Relaxed structures: P63/mmc Be(0001) on 4H SiC(10-10)

14 cells of Be(0001) on 2 of SiC(10-10), with [5-4-10] along [1-210]; the film is strained by +2.8% and −2.9% in the plane and +0.1% along its normal. The learned potential PET-MAD placed the film on the substrate, for up to three pairs of terminations. DFT then relaxed up to 6 Å on each side of the interface, with the rest of the substrate held and the rest of the film rigid, and the same atoms of each slab alone.

The interface (Be84C56Si56), relaxed in r2SCAN+rVV10:
196
Lattice="6.1479 0 0 0 10.0628 0 0 0 43.2" pbc="T T F"
C 1.536 0.694 7.56
C 4.61 0.694 7.56
Si 1.536 2.399 7.622
Si 4.61 2.399 7.622
C 3.072 3.258 8.179
C 6.146 3.258 8.179
Si 3.072 9.985 8.17
Si 6.146 9.985 8.17
C 3.071 8.194 8.407
C 6.146 8.194 8.407
Si 3.072 5.066 8.476
Si 6.146 5.066 8.476
Si 1.535 7.62 9.141
Si 4.609 7.62 9.141
C 1.536 5.689 9.213
C 4.61 5.689 9.213
C 3.073 0.627 10.087
C 6.147 0.627 10.087
Si 0 2.467 10.122
Si 3.074 2.467 10.122
C 1.536 3.169 10.946
C 4.61 3.169 10.946
Si 1.536 0.002 10.958
Si 4.61 0.002 10.958
Si 1.537 5.047 11.018
Si 4.611 5.047 11.018
C 1.536 8.179 10.995
C 4.61 8.179 10.995
C 3.073 5.664 11.863
C 6.147 5.664 11.863
Si 0 7.579 11.856
Si 3.074 7.579 11.856
C 1.537 0.625 12.752
C 4.611 0.625 12.752
Si 1.537 2.516 12.752
Si 4.611 2.516 12.752
Si 0 0.001 13.639
Si 3.074 0.001 13.639
C 0 3.147 13.639
C 3.074 3.147 13.639
Si 0 5.033 13.639
Si 3.074 5.033 13.639
C 0 8.178 13.639
C 3.074 8.178 13.639
C 1.537 5.656 14.527
C 4.611 5.656 14.527
Si 1.537 7.548 14.527
Si 4.611 7.548 14.527
C 0 0.625 15.414
C 3.074 0.625 15.414
Si 0 2.516 15.414
Si 3.074 2.516 15.414
Si 1.537 0.001 16.301
Si 4.611 0.001 16.301
C 1.537 3.147 16.301
C 4.611 3.147 16.301
Si 1.537 5.033 16.301
Si 4.611 5.033 16.301
C 1.537 8.178 16.301
C 4.611 8.178 16.301
C 0 5.656 17.189
C 3.074 5.656 17.189
Si 0 7.548 17.189
Si 3.074 7.548 17.189
C 1.537 0.625 18.076
C 4.611 0.625 18.076
Si 1.537 2.516 18.076
Si 4.611 2.516 18.076
Si 0 0.001 18.963
Si 3.074 0.001 18.963
C 0 3.147 18.963
C 3.074 3.147 18.963
Si 0 5.033 18.963
Si 3.074 5.033 18.963
C 0 8.178 18.963
C 3.074 8.178 18.963
C 1.537 5.656 19.851
C 4.611 5.656 19.851
Si 1.537 7.548 19.851
Si 4.611 7.548 19.851
C 3.074 0.632 20.75
C 0 0.633 20.755
Si 3.074 2.522 20.761
Si 6.146 2.523 20.766
Si 1.539 0.019 21.647
Si 4.609 0.024 21.646
Si 1.542 5.017 21.617
Si 4.615 5.021 21.631
C 1.537 8.194 21.594
C 4.61 8.195 21.587
C 1.539 3.139 21.659
C 4.605 3.146 21.675
Si 3.077 7.549 22.426
Si 6.145 7.546 22.427
C 0.019 5.657 22.505
C 3.069 5.669 22.502
C 4.601 0.658 23.446
C 1.54 0.632 23.455
Si 1.537 2.528 23.482
Si 4.598 2.553 23.511
C 6.125 8.198 24.148
C 3.088 8.178 24.17
Si 3.083 0.009 24.339
Si 6.132 0.023 24.347
Si 0.034 4.995 24.277
Si 3.069 5.031 24.273
C 0.02 3.15 24.356
C 3.035 3.197 24.381
Si 4.615 7.518 25.014
Si 1.524 7.643 24.997
C 4.636 5.607 25.128
C 1.538 5.733 25.279
Be 0.266 2.588 26.149
Be 2.634 3.156 26.263
Be 4.702 4.171 26.545
Be 6.026 0.393 26.626
Be 2.123 1.019 26.594
Be 4.301 1.796 26.646
Be 0.856 4.774 26.736
Be 2.872 5.533 26.732
Be 3.83 9.784 26.729
Be 4.995 6.25 26.82
Be 5.491 8.349 26.929
Be 1.562 8.983 26.86
Be 1.134 6.892 26.953
Be 3.354 7.722 27.021
Be 5.223 2.805 28.314
Be 1.265 3.474 28.331
Be 0.8 1.323 28.416
Be 3.005 2.025 28.365
Be 3.402 4.211 28.358
Be 4.748 0.633 28.482
Be 5.63 4.956 28.473
Be 2.551 9.939 28.512
Be 1.654 5.638 28.601
Be 3.809 6.377 28.568
Be 5.997 7.112 28.613
Be 0.324 9.25 28.573
Be 2.057 7.816 28.667
Be 4.286 8.537 28.67
Be 0.301 2.583 30.192
Be 2.505 3.307 30.203
Be 6.017 0.441 30.299
Be 2.067 1.155 30.273
Be 4.262 1.878 30.253
Be 4.691 4.019 30.256
Be 0.731 4.722 30.311
Be 2.941 5.442 30.319
Be 5.118 6.168 30.323
Be 1.162 6.884 30.346
Be 1.613 9.067 30.349
Be 3.815 9.794 30.318
Be 3.366 7.612 30.371
Be 5.575 8.335 30.375
Be 4.73 0.628 32.109
Be 0.778 1.347 32.109
Be 2.974 2.065 32.109
Be 5.169 2.784 32.109
Be 1.217 3.503 32.109
Be 3.413 4.221 32.109
Be 5.608 4.94 32.109
Be 1.656 5.659 32.109
Be 3.852 6.378 32.109
Be 6.048 7.097 32.109
Be 2.095 7.815 32.109
Be 4.291 8.534 32.109
Be 0.339 9.253 32.109
Be 2.534 9.972 32.109
Be 6.009 0.417 33.894
Be 2.056 1.136 33.894
Be 4.252 1.855 33.894
Be 0.3 2.574 33.894
Be 2.496 3.292 33.894
Be 4.691 4.011 33.894
Be 0.739 4.73 33.894
Be 2.935 5.449 33.894
Be 5.13 6.167 33.894
Be 1.178 6.886 33.894
Be 3.374 7.605 33.894
Be 5.57 8.324 33.894
Be 1.617 9.043 33.894
Be 3.813 9.761 33.894
Be 4.724 0.63 35.72
Be 0.771 1.349 35.72
Be 2.967 2.067 35.72
Be 5.163 2.786 35.72
Be 1.21 3.505 35.72
Be 3.406 4.224 35.72
Be 5.602 4.942 35.72
Be 1.65 5.661 35.72
Be 3.845 6.38 35.72
Be 6.041 7.099 35.72
Be 2.089 7.818 35.72
Be 4.285 8.536 35.72
Be 0.332 9.255 35.72
Be 2.528 9.974 35.72

The strained slab of P63/mmc Be(0001) alone (Be84), relaxed in r2SCAN+rVV10:
84
Lattice="6.1479 0 0 0 10.0628 0 0 0 22.4" pbc="T T F"
Be 6.002 0.437 6.651
Be 2.049 1.156 6.651
Be 4.245 1.875 6.651
Be 0.293 2.593 6.651
Be 2.489 3.312 6.651
Be 4.684 4.031 6.651
Be 0.732 4.75 6.651
Be 2.928 5.469 6.651
Be 5.123 6.187 6.651
Be 1.171 6.906 6.651
Be 3.367 7.625 6.651
Be 5.562 8.344 6.651
Be 1.61 9.062 6.651
Be 3.806 9.781 6.651
Be 4.728 0.636 8.475
Be 0.776 1.355 8.475
Be 2.972 2.073 8.475
Be 5.167 2.792 8.475
Be 1.215 3.511 8.475
Be 3.411 4.23 8.475
Be 5.606 4.949 8.475
Be 1.654 5.667 8.475
Be 3.85 6.386 8.475
Be 6.046 7.105 8.475
Be 2.093 7.824 8.475
Be 4.289 8.542 8.475
Be 0.337 9.261 8.475
Be 2.533 9.98 8.475
Be 6.008 0.446 10.282
Be 2.056 1.165 10.282
Be 4.252 1.884 10.282
Be 0.3 2.602 10.282
Be 2.495 3.321 10.282
Be 4.691 4.04 10.282
Be 0.739 4.759 10.282
Be 2.935 5.477 10.282
Be 5.13 6.196 10.282
Be 1.178 6.915 10.282
Be 3.374 7.634 10.282
Be 5.569 8.352 10.282
Be 1.617 9.071 10.282
Be 3.813 9.79 10.282
Be 4.734 0.638 12.09
Be 0.782 1.357 12.09
Be 2.978 2.075 12.09
Be 5.173 2.794 12.09
Be 1.221 3.513 12.09
Be 3.417 4.232 12.09
Be 5.612 4.95 12.09
Be 1.66 5.669 12.09
Be 3.856 6.388 12.09
Be 6.051 7.107 12.09
Be 2.099 7.825 12.09
Be 4.295 8.544 12.09
Be 0.343 9.263 12.09
Be 2.538 9.982 12.09
Be 6.013 0.427 13.875
Be 2.06 1.146 13.875
Be 4.256 1.865 13.875
Be 0.304 2.584 13.875
Be 2.499 3.302 13.875
Be 4.695 4.021 13.875
Be 0.743 4.74 13.875
Be 2.939 5.459 13.875
Be 5.134 6.178 13.875
Be 1.182 6.896 13.875
Be 3.378 7.615 13.875
Be 5.573 8.334 13.875
Be 1.621 9.053 13.875
Be 3.817 9.771 13.875
Be 4.728 0.64 15.701
Be 0.775 1.359 15.701
Be 2.971 2.078 15.701
Be 5.167 2.796 15.701
Be 1.214 3.515 15.701
Be 3.41 4.234 15.701
Be 5.606 4.953 15.701
Be 1.654 5.671 15.701
Be 3.849 6.39 15.701
Be 6.045 7.109 15.701
Be 2.093 7.828 15.701
Be 4.288 8.546 15.701
Be 0.336 9.265 15.701
Be 2.532 9.984 15.701
